Monoclinic Ba2Ag5BiS6 from first principles

The starting structure is a guess, made by putting other elements into another crystal's structure, and relaxing or resizing it with learned potentials.

Our DFT code relaxed the cell in r2SCAN, with our DFT code's soft PAW datasets, plane waves to 500 eV, Gaussian smearing of 0.02 eV. A copy was also relaxed with PBEsol (our DFT code) and the machine-learned potential MACE-MPA-0.

Computing times, on virtual CPUs of a shared AMD EPYC server
Method | k-points | One run
r2SCAN (our DFT code) | 6×6×2 | 2.1 min on 1 CPU
r2SCAN (VASP) | 6×6×2 | not given
PBEsol (our DFT code) | 6×6×2 | 49 s on 2 CPUs
MS0 (VASP) | 6×6×2 | not given
MS2 (GPAW) | 6×6×2 | not given
DD-RSH-CAM (VASP) | 3×3×1 | not given
HSE06 (VASP) | 3×3×1 | not given
MACE-MPA-0 | n/a | under 1 s on 1 CPU
One run is the wall time to compute the 14-atom cell from scratch, at fixed geometry with those k-points, plus any analysis of its bands, orbitals and charges, which differs between methods. One run of DD-RSH-CAM (VASP) leaves out the run for its permittivity. Semilocal runs correct the energies, forces and stresses of HSE06 (VASP) for a coarse k-mesh, and a single run's time leaves them out.

The formation energy's elemental references include the S8 molecule.

{"space_group": "C2/m (No. 12)", "abc_angstrom": [13.857, 4.234, 11.358], "angles": [90, 95.25, 90], "sites": [["S", "4i", 0.1305, 0, 0.4508], ["S", "4i", 0.1596, 0, 0.1002], ["S", "4i", 0.4132, 0, 0.2627], ["Ag", "2a", 0, 0, 0], ["Ag", "4i", 0.0181, 0, 0.2483], ["Ag", "4i", 0.3548, 0, 0.0382], ["Ba", "4i", 0.2535, 0, 0.7052], ["Bi", "2d", 0, 0.5, 0.5]]}

Ba has 7 S at 3.18 to 3.28 Å; Bi has 6 S at 2.85 to 2.87 Å.

Property | r2SCAN | PBEsol | MACE-MPA-0
Formation energy (eV/atom) | −0.893 | −0.765 | −0.721
Bulk modulus (GPa) | n/a | 61 | 52
Shear modulus (GPa) | n/a | 22 | 20

At 0 K, PBEsol finds no imaginary vibration at the zone centre.